Relaxed structures from a DFT study of CoCp2 adsorbed on bare Rh(111)

They can include metastable forms and reference structures, such as a clean host or a free molecule. Learned potentials proposed many of the starting structures, and made any amorphous part.

A slab (C10CoH10Rh64, net moment 0.9 μB), relaxed in r2SCAN+rVV10 with the first 32 atoms held:
85
Lattice="10.7142 0 0 -5.3571 9.2788 0 0 0 27" pbc="T T F"
Rh 0 1.546 5
Rh 2.679 1.546 5
Rh 5.357 1.546 5
Rh 8.036 1.546 5
Rh -1.339 3.866 5
Rh 1.339 3.866 5
Rh 4.018 3.866 5
Rh 6.696 3.866 5
Rh -2.679 6.186 5
Rh 0 6.186 5
Rh 2.679 6.186 5
Rh 5.357 6.186 5
Rh -4.018 8.506 5
Rh -1.339 8.506 5
Rh 1.339 8.506 5
Rh 4.018 8.506 5
Rh 1.339 0.773 7.187
Rh 4.018 0.773 7.187
Rh 6.696 0.773 7.187
Rh 9.375 0.773 7.187
Rh 0 3.093 7.187
Rh 2.679 3.093 7.187
Rh 5.357 3.093 7.187
Rh 8.036 3.093 7.187
Rh -1.339 5.413 7.187
Rh 1.339 5.413 7.187
Rh 4.018 5.413 7.187
Rh 6.696 5.413 7.187
Rh -2.679 7.732 7.187
Rh 0 7.732 7.187
Rh 2.679 7.732 7.187
Rh 5.357 7.732 7.187
Rh 8.029 0.002 9.345
Rh -1.336 2.317 9.342
Rh 6.683 2.318 9.343
Rh -0.006 4.646 9.345
Rh 2.672 4.64 9.342
Rh 5.35 4.645 9.344
Rh -2.685 4.654 9.347
Rh 1.33 6.965 9.34
Rh 4.015 6.964 9.34
Rh 2.673 0.002 9.36
Rh 1.343 2.314 9.351
Rh 4.006 2.314 9.351
Rh -4.021 6.978 9.358
Rh -1.348 6.979 9.358
Rh -5.348 9.274 9.361
Rh -0.019 9.275 9.362
Rh -0.043 1.571 11.486
Rh 5.382 1.569 11.485
Rh 8.028 1.553 11.503
Rh -1.348 3.868 11.502
Rh 1.327 3.885 11.5
Rh 4.013 3.883 11.5
Rh 6.69 3.868 11.504
Rh -2.688 6.153 11.48
Rh 0.009 6.176 11.495
Rh 2.67 6.188 11.505
Rh 5.33 6.175 11.494
Rh 1.35 8.503 11.499
Rh 3.988 8.501 11.499
Rh 2.67 1.574 11.553
Rh -4.052 8.503 11.653
Rh -1.323 8.504 11.652
C 1.474 0.128 13.724
C 3.842 0.145 13.726
C 2.651 1.016 13.669
C -3.425 8.018 13.746
C -1.953 8.028 13.746
H 0.479 0.462 13.988
H 4.833 0.494 13.984
H -4.018 7.162 14.04
H -1.348 7.181 14.039
H 2.644 2.031 14.055
Co -2.693 9.062 15.428
C 1.674 0.493 17.11
C 3.021 0.954 17.109
H 0.79 1.112 17.088
H 3.34 1.985 17.077
H -1.95 6.905 17.121
H 6.193 7.697 17.102
C -2.3 7.925 17.13
C -3.658 8.345 17.123
C -1.481 9.094 17.114
H -0.402 9.113 17.089

A slab (C10CoH10Rh64, net moment 0.9 μB), relaxed in r2SCAN+rVV10 with the first 32 atoms held:
85
Lattice="10.7142 0 0 -5.3571 9.2788 0 0 0 27" pbc="T T F"
Rh 0 1.546 5
Rh 2.679 1.546 5
Rh 5.357 1.546 5
Rh 8.036 1.546 5
Rh -1.339 3.866 5
Rh 1.339 3.866 5
Rh 4.018 3.866 5
Rh 6.696 3.866 5
Rh -2.679 6.186 5
Rh 0 6.186 5
Rh 2.679 6.186 5
Rh 5.357 6.186 5
Rh -4.018 8.506 5
Rh -1.339 8.506 5
Rh 1.339 8.506 5
Rh 4.018 8.506 5
Rh 1.339 0.773 7.187
Rh 4.018 0.773 7.187
Rh 6.696 0.773 7.187
Rh 9.375 0.773 7.187
Rh 0 3.093 7.187
Rh 2.679 3.093 7.187
Rh 5.357 3.093 7.187
Rh 8.036 3.093 7.187
Rh -1.339 5.413 7.187
Rh 1.339 5.413 7.187
Rh 4.018 5.413 7.187
Rh 6.696 5.413 7.187
Rh -2.679 7.732 7.187
Rh 0 7.732 7.187
Rh 2.679 7.732 7.187
Rh 5.357 7.732 7.187
Rh 10.706 0.002 9.345
Rh 1.343 2.318 9.342
Rh 9.359 2.318 9.347
Rh 2.673 4.644 9.345
Rh 5.351 4.639 9.34
Rh 8.027 4.643 9.344
Rh -0.006 4.652 9.343
Rh -4.022 6.965 9.342
Rh 4.008 6.965 9.34
Rh 2.685 0 9.351
Rh 5.352 0.004 9.359
Rh 4.027 2.315 9.361
Rh 6.679 2.313 9.357
Rh -1.341 6.972 9.352
Rh 1.333 6.978 9.362
Rh 2.657 9.276 9.358
Rh -0.006 1.553 11.502
Rh 2.636 1.572 11.486
Rh 8.06 1.571 11.48
Rh -1.344 3.871 11.504
Rh 1.329 3.869 11.503
Rh 4.007 3.894 11.499
Rh 6.693 3.895 11.494
Rh -2.696 6.182 11.5
Rh -0.008 6.153 11.485
Rh 2.687 6.178 11.499
Rh 5.351 6.193 11.505
Rh -4.04 8.507 11.5
Rh 4.031 8.503 11.495
Rh -1.368 8.5 11.554
Rh 5.342 1.578 11.653
Rh 1.349 8.492 11.652
C 4.647 0.982 13.722
C 6.08 1.278 13.745
C 0.458 8.2 13.723
C -0.892 8.796 13.669
C 1.449 9.276 13.744
H 3.862 1.676 13.99
H 6.525 2.218 14.04
H 0.65 7.168 13.984
H 2.484 9.174 14.04
H -1.774 8.297 14.057
Co 5.54 0.122 15.427
C 4.36 0.431 17.108
C 6.666 0.545 17.129
H 3.32 0.716 17.084
H 7.675 0.928 17.122
C 5.474 1.322 17.12
H 5.421 2.4 17.097
H -1.079 7.474 17.075
H 1.607 7.607 17.086
C -0.49 8.378 17.106
C 0.932 8.449 17.113

A slab (C10CoH10Rh64, net moment 0.9 μB), relaxed in r2SCAN+rVV10 with the first 32 atoms held:
85
Lattice="10.7142 0 0 -5.3571 9.2788 0 0 0 27" pbc="T T F"
Rh 0 1.546 5
Rh 2.679 1.546 5
Rh 5.357 1.546 5
Rh 8.036 1.546 5
Rh -1.339 3.866 5
Rh 1.339 3.866 5
Rh 4.018 3.866 5
Rh 6.696 3.866 5
Rh -2.679 6.186 5
Rh 0 6.186 5
Rh 2.679 6.186 5
Rh 5.357 6.186 5
Rh -4.018 8.506 5
Rh -1.339 8.506 5
Rh 1.339 8.506 5
Rh 4.018 8.506 5
Rh 1.339 0.773 7.187
Rh 4.018 0.773 7.187
Rh 6.696 0.773 7.187
Rh 9.375 0.773 7.187
Rh 0 3.093 7.187
Rh 2.679 3.093 7.187
Rh 5.357 3.093 7.187
Rh 8.036 3.093 7.187
Rh -1.339 5.413 7.187
Rh 1.339 5.413 7.187
Rh 4.018 5.413 7.187
Rh 6.696 5.413 7.187
Rh -2.679 7.732 7.187
Rh 0 7.732 7.187
Rh 2.679 7.732 7.187
Rh 5.357 7.732 7.187
Rh 2.672 0.004 9.349
Rh 8.028 0.003 9.348
Rh 10.708 0.003 9.344
Rh 1.334 2.324 9.346
Rh 6.689 2.324 9.35
Rh 9.367 2.324 9.346
Rh -0.006 4.645 9.346
Rh 2.674 4.644 9.349
Rh 8.027 4.644 9.348
Rh 4.011 6.96 9.348
Rh 6.69 6.96 9.348
Rh 5.35 0.004 9.351
Rh 4.012 2.324 9.35
Rh 5.35 4.642 9.351
Rh -1.346 6.963 9.351
Rh 1.332 6.963 9.352
Rh -0.008 1.551 11.498
Rh 2.67 1.551 11.512
Rh 5.349 1.551 11.516
Rh 8.027 1.55 11.511
Rh -1.349 3.873 11.505
Rh 1.332 3.873 11.507
Rh 4.009 3.87 11.515
Rh 6.689 3.869 11.515
Rh -2.687 6.19 11.514
Rh -0.008 6.191 11.514
Rh 2.671 6.19 11.514
Rh 5.349 6.19 11.515
Rh -4.024 8.507 11.506
Rh -1.348 8.511 11.515
Rh 1.331 8.511 11.514
Rh 4.008 8.507 11.505
H -1.442 3.046 14.006
H 1.234 3.058 14.032
H -4.125 9.233 14.009
H 3.912 9.219 14.008
C -0.824 3.114 14.897
C 0.599 3.121 14.911
C 4.54 9.149 14.892
C -4.752 9.157 14.893
Co -0.114 1.492 15.919
C -1.278 3.125 16.248
C -4.311 9.137 16.248
C 4.099 9.125 16.248
C 1.027 3.136 16.271
H 2.052 3.107 16.607
H 8.405 3.086 16.564
H -3.283 9.173 16.574
H 3.071 9.151 16.574
C -0.134 3.144 17.101
C 5.251 9.111 17.09
H -0.144 3.123 18.18
H 5.251 9.125 18.169

A slab (Rh64, net moment 0.7 μB), relaxed in r2SCAN+rVV10 with the first 32 atoms held:
64
Lattice="10.7142 0 0 -5.3571 9.2788 0 0 0 23" pbc="T T F"
Rh 0 1.546 5
Rh 2.679 1.546 5
Rh 5.357 1.546 5
Rh 8.036 1.546 5
Rh -1.339 3.866 5
Rh 1.339 3.866 5
Rh 4.018 3.866 5
Rh 6.696 3.866 5
Rh -2.679 6.186 5
Rh 0 6.186 5
Rh 2.679 6.186 5
Rh 5.357 6.186 5
Rh -4.018 8.506 5
Rh -1.339 8.506 5
Rh 1.339 8.506 5
Rh 4.018 8.506 5
Rh 1.339 0.773 7.187
Rh 4.018 0.773 7.187
Rh 6.696 0.773 7.187
Rh 9.375 0.773 7.187
Rh 0 3.093 7.187
Rh 2.679 3.093 7.187
Rh 5.357 3.093 7.187
Rh 8.036 3.093 7.187
Rh -1.339 5.413 7.187
Rh 1.339 5.413 7.187
Rh 4.018 5.413 7.187
Rh 6.696 5.413 7.187
Rh -2.679 7.732 7.187
Rh 0 7.732 7.187
Rh 2.679 7.732 7.187
Rh 5.357 7.732 7.187
Rh 2.672 0.004 9.347
Rh 5.351 0.004 9.348
Rh 8.029 0.004 9.348
Rh 10.708 0.004 9.348
Rh 1.333 2.323 9.348
Rh 4.012 2.323 9.348
Rh 6.69 2.323 9.348
Rh 9.369 2.323 9.348
Rh -0.006 4.643 9.348
Rh 2.672 4.643 9.348
Rh 5.351 4.643 9.348
Rh 8.029 4.643 9.348
Rh -1.346 6.963 9.348
Rh 1.333 6.963 9.348
Rh 4.012 6.963 9.348
Rh 6.69 6.962 9.348
Rh -0.007 1.551 11.509
Rh 2.671 1.55 11.508
Rh 5.35 1.551 11.509
Rh 8.029 1.551 11.509
Rh -1.347 3.87 11.509
Rh 1.332 3.87 11.509
Rh 4.011 3.87 11.509
Rh 6.689 3.87 11.509
Rh -2.686 6.19 11.509
Rh -0.007 6.19 11.509
Rh 2.671 6.19 11.509
Rh 5.35 6.19 11.509
Rh -4.025 8.51 11.507
Rh -1.347 8.51 11.507
Rh 1.332 8.509 11.509
Rh 4.011 8.51 11.509

A slab (C10CoH10Rh64), relaxed in rev-vdW-DF2 with the first 32 atoms held:
85
Lattice="10.7806 0 0 -5.3903 9.3363 0 0 0 27.1674" pbc="T T F"
Rh 0 1.556 5.031
Rh 2.696 1.556 5.031
Rh 5.39 1.556 5.031
Rh 8.086 1.556 5.031
Rh -1.347 3.89 5.031
Rh 1.347 3.89 5.031
Rh 4.043 3.89 5.031
Rh 6.737 3.89 5.031
Rh -2.696 6.224 5.031
Rh 0 6.224 5.031
Rh 2.696 6.224 5.031
Rh 5.39 6.224 5.031
Rh -4.043 8.559 5.031
Rh -1.347 8.559 5.031
Rh 1.347 8.559 5.031
Rh 4.043 8.559 5.031
Rh 1.347 0.778 7.232
Rh 4.043 0.778 7.232
Rh 6.737 0.778 7.232
Rh 9.433 0.778 7.232
Rh 0 3.112 7.232
Rh 2.696 3.112 7.232
Rh 5.39 3.112 7.232
Rh 8.086 3.112 7.232
Rh -1.347 5.447 7.232
Rh 1.347 5.447 7.232
Rh 4.043 5.447 7.232
Rh 6.738 5.447 7.232
Rh -2.696 7.78 7.232
Rh 0 7.78 7.232
Rh 2.696 7.78 7.232
Rh 5.39 7.78 7.232
Rh 2.689 0.002 9.416
Rh 8.079 0.004 9.393
Rh -1.346 2.333 9.389
Rh 1.349 2.329 9.397
Rh 4.032 2.33 9.397
Rh 6.727 2.334 9.39
Rh -2.701 4.682 9.394
Rh -0.007 4.673 9.393
Rh 2.689 4.669 9.393
Rh 5.384 4.673 9.391
Rh -4.047 7.019 9.405
Rh -1.355 7.02 9.407
Rh 1.339 7.008 9.39
Rh 4.039 7.007 9.391
Rh -5.381 9.331 9.414
Rh -0.02 9.331 9.415
Rh -0.045 1.584 11.546
Rh 5.412 1.581 11.543
Rh -2.705 6.193 11.537
Rh 2.684 1.589 11.608
Rh 8.075 1.567 11.559
Rh -1.359 3.896 11.559
Rh 1.335 3.908 11.558
Rh 4.035 3.906 11.558
Rh 6.729 3.895 11.56
Rh 0.012 6.214 11.553
Rh 2.686 6.227 11.563
Rh 5.362 6.214 11.551
Rh 1.359 8.556 11.559
Rh 4.011 8.557 11.559
Rh -4.083 8.562 11.699
Rh -1.328 8.56 11.699
C 1.487 0.078 13.814
C 3.857 0.109 13.817
C 2.661 0.968 13.767
C -3.433 8.022 13.853
C -1.966 8.04 13.852
H 0.482 0.409 14.07
H 4.856 0.466 14.063
H 2.648 2.003 14.116
H -4.036 7.15 14.1
H -1.342 7.184 14.101
Co -2.709 9.046 15.498
H 4.506 1.143 17.113
H 1.907 1.906 17.117
H -0.805 7.772 17.146
H -5.007 9.003 17.125
C 3.644 0.481 17.15
C 2.275 0.883 17.154
H -3.354 6.857 17.177
C -3.047 7.899 17.184
C -1.705 8.383 17.17
C -3.92 9.035 17.157

A slab (C10CoH10Rh64), relaxed in vdW-DF2 with the first 32 atoms held:
85
Lattice="11.1738 0 0 -5.5869 9.6768 0 0 0 28.1583" pbc="T T F"
Rh 0 1.612 5.215
Rh 2.794 1.612 5.215
Rh 5.587 1.612 5.215
Rh 8.381 1.612 5.215
Rh -1.396 4.032 5.215
Rh 1.396 4.032 5.215
Rh 4.19 4.032 5.215
Rh 6.983 4.032 5.215
Rh -2.794 6.451 5.215
Rh 0 6.451 5.215
Rh 2.794 6.451 5.215
Rh 5.587 6.451 5.215
Rh -4.19 8.871 5.215
Rh -1.396 8.871 5.215
Rh 1.396 8.871 5.215
Rh 4.19 8.871 5.215
Rh 1.396 0.806 7.495
Rh 4.19 0.806 7.495
Rh 6.983 0.806 7.495
Rh 9.777 0.806 7.495
Rh 0 3.226 7.495
Rh 2.794 3.226 7.495
Rh 5.587 3.226 7.495
Rh 8.381 3.226 7.495
Rh -1.396 5.645 7.495
Rh 1.396 5.645 7.495
Rh 4.19 5.645 7.495
Rh 6.983 5.645 7.495
Rh -2.794 8.064 7.495
Rh 0 8.064 7.495
Rh 2.794 8.064 7.495
Rh 5.587 8.064 7.495
Rh 2.788 0.005 9.739
Rh 5.578 0.003 9.739
Rh 8.374 0.004 9.737
Rh 11.171 0.003 9.739
Rh 1.393 2.42 9.739
Rh 4.183 2.42 9.74
Rh 6.977 2.422 9.736
Rh 9.771 2.422 9.736
Rh -0.007 4.841 9.737
Rh 2.787 4.841 9.738
Rh 5.581 4.841 9.737
Rh 8.374 4.841 9.736
Rh -1.404 7.264 9.739
Rh 1.39 7.261 9.739
Rh 4.184 7.261 9.739
Rh 6.979 7.263 9.739
Rh -0.02 1.622 11.98
Rh 2.784 1.632 11.995
Rh 5.587 1.621 11.983
Rh 8.371 1.617 11.99
Rh -1.406 4.037 11.99
Rh 1.385 4.044 11.988
Rh 4.183 4.043 11.988
Rh 6.974 4.036 11.989
Rh -2.803 6.446 11.981
Rh -0.007 6.452 11.988
Rh 2.784 6.456 11.991
Rh 5.575 6.452 11.988
Rh -4.208 8.867 11.989
Rh -1.397 8.867 11.99
Rh 1.392 8.874 11.989
Rh 4.176 8.873 11.989
C 2.682 1.343 15.041
C 1.597 0.402 15.063
H 0.547 0.647 15.062
C 3.908 0.599 15.086
H 4.902 1.019 15.099
H 2.589 2.417 15.055
H -3.991 7.834 15.108
H -1.297 8.064 15.13
C -3.433 8.757 15.082
C -2.002 8.879 15.091
Co 2.765 0.147 16.808
C 1.561 0.487 18.522
H 0.519 0.763 18.482
H 4.882 0.998 18.544
C 2.673 1.391 18.528
H 2.615 2.467 18.492
H -4.097 7.921 18.536
C 3.876 0.611 18.554
H -1.401 8.065 18.576
C -3.511 8.825 18.551
C -2.08 8.902 18.572

A slab (Rh64), relaxed in rev-vdW-DF2 with the first 32 atoms held:
64
Lattice="10.7806 0 0 -5.3903 9.3363 0 0 0 27.1674" pbc="T T F"
Rh 0 1.556 5.031
Rh 2.696 1.556 5.031
Rh 5.39 1.556 5.031
Rh 8.086 1.556 5.031
Rh -1.347 3.89 5.031
Rh 1.347 3.89 5.031
Rh 4.043 3.89 5.031
Rh 6.737 3.89 5.031
Rh -2.696 6.224 5.031
Rh 0 6.224 5.031
Rh 2.696 6.224 5.031
Rh 5.39 6.224 5.031
Rh -4.043 8.559 5.031
Rh -1.347 8.559 5.031
Rh 1.347 8.559 5.031
Rh 4.043 8.559 5.031
Rh 1.347 0.778 7.232
Rh 4.043 0.778 7.232
Rh 6.737 0.778 7.232
Rh 9.433 0.778 7.232
Rh 0 3.112 7.232
Rh 2.696 3.112 7.232
Rh 5.39 3.112 7.232
Rh 8.086 3.112 7.232
Rh -1.347 5.447 7.232
Rh 1.347 5.447 7.232
Rh 4.043 5.447 7.232
Rh 6.738 5.447 7.232
Rh -2.696 7.78 7.232
Rh 0 7.78 7.232
Rh 2.696 7.78 7.232
Rh 5.39 7.78 7.232
Rh 2.689 0.004 9.399
Rh 5.385 0.003 9.4
Rh 8.08 0.003 9.4
Rh 10.775 0.003 9.4
Rh 1.342 2.337 9.4
Rh 4.037 2.337 9.4
Rh 6.732 2.337 9.399
Rh 9.427 2.337 9.399
Rh -0.006 4.672 9.4
Rh 2.689 4.671 9.4
Rh 5.384 4.671 9.4
Rh 8.08 4.672 9.4
Rh -1.354 7.005 9.399
Rh 1.342 7.006 9.4
Rh 4.037 7.006 9.4
Rh 6.732 7.005 9.4
Rh -0.008 1.561 11.567
Rh 2.687 1.56 11.566
Rh 5.383 1.561 11.567
Rh 8.078 1.561 11.567
Rh -1.355 3.894 11.567
Rh 1.34 3.895 11.567
Rh 4.035 3.895 11.567
Rh 6.73 3.894 11.567
Rh -2.703 6.229 11.567
Rh -0.008 6.229 11.567
Rh 2.687 6.229 11.567
Rh 5.382 6.229 11.567
Rh -4.05 8.563 11.565
Rh -1.356 8.563 11.565
Rh 1.34 8.563 11.567
Rh 4.035 8.563 11.567
